Relaxed crystal structures

InV2O6 (P21/m), relaxed in r2SCAN:
{"group": "P2_1/m", "cell": {"a": 4.644, "b": 8.456, "c": 4.942, "beta": 91.59}, "sites": [["In", "2e", 0.014, 0.25, 0.2524], ["V", "4f", 0.4679, 0.5795, 0.2638], ["O", "2e", 0.2888, 0.25, 0.6133], ["O", "2e", 0.7324, 0.25, 0.8974], ["O", "4f", 0.264, 0.5718, 0.569], ["O", "4f", 0.2827, 0.0698, 0.0771]]}

Co2SbO6 (P-31m), relaxed in r2SCAN:
{"group": "P-31m", "cell": {"a": 4.769, "c": 4.295}, "sites": [["Sb", "1a", 0, 0, 0], ["Co", "2d", "1/3", "2/3", 0.5], ["O", "6k", 0.351, 0, 0.2602]]}

BiV2O6 (P21/m), relaxed in r2SCAN:
{"group": "P2_1/m", "cell": {"a": 4.947, "b": 8.625, "c": 5.083, "beta": 90.99}, "sites": [["Bi", "2e", 0.0213, 0.25, 0.2818], ["V", "4f", 0.4648, 0.5809, 0.2542], ["O", "2e", 0.2949, 0.25, 0.6301], ["O", "2e", 0.7222, 0.25, 0.8692], ["O", "4f", 0.2814, 0.5594, 0.5587], ["O", "4f", 0.2961, 0.0659, 0.0717]]}

Co2TaO6 (P-31m), relaxed in r2SCAN:
{"group": "P-31m", "cell": {"a": 4.745, "c": 4.354}, "sites": [["Ta", "1a", 0, 0, 0], ["Co", "2d", "1/3", "2/3", 0.5], ["O", "6k", 0.343, 0, 0.2642]]}

Co2HfO6 (P-31m), relaxed in r2SCAN:
{"group": "P-31m", "cell": {"a": 4.775, "c": 4.491}, "sites": [["Hf", "1a", 0, 0, 0], ["Co", "2d", "1/3", "2/3", 0.5], ["O", "6k", 0.3537, 0, 0.2738]]}

Co2VO6 (P-31m), relaxed in r2SCAN:
{"group": "P-31m", "cell": {"a": 4.673, "c": 4.134}, "sites": [["V", "1a", 0, 0, 0], ["Co", "2d", "1/3", "2/3", 0.5], ["O", "6k", 0.3355, 0, 0.2548]]}

Co2TaO6 (P42/mnm), relaxed in r2SCAN:
{"group": "P4_2/mnm", "cell": {"a": 4.473, "c": 8.68}, "sites": [["Ta", "2a", 0, 0, 0], ["Co", "4e", 0, 0, 0.3326], ["O", "4f", 0.3147, 0.3147, 0], ["O", "8j", 0.2962, 0.2962, 0.3309]]}

TiV2O6 (P21/m), relaxed in r2SCAN:
{"group": "P2_1/m", "cell": {"a": 4.423, "b": 8.301, "c": 4.826, "beta": 90.33}, "sites": [["Ti", "2e", 0.0216, 0.25, 0.2763], ["V", "4f", 0.4851, 0.5879, 0.2316], ["O", "2e", 0.2609, 0.25, 0.9147], ["O", "2e", 0.752, 0.25, 0.5859], ["O", "4f", 0.2555, 0.5834, 0.9204], ["O", "4f", 0.2702, 0.0838, 0.4153]]}
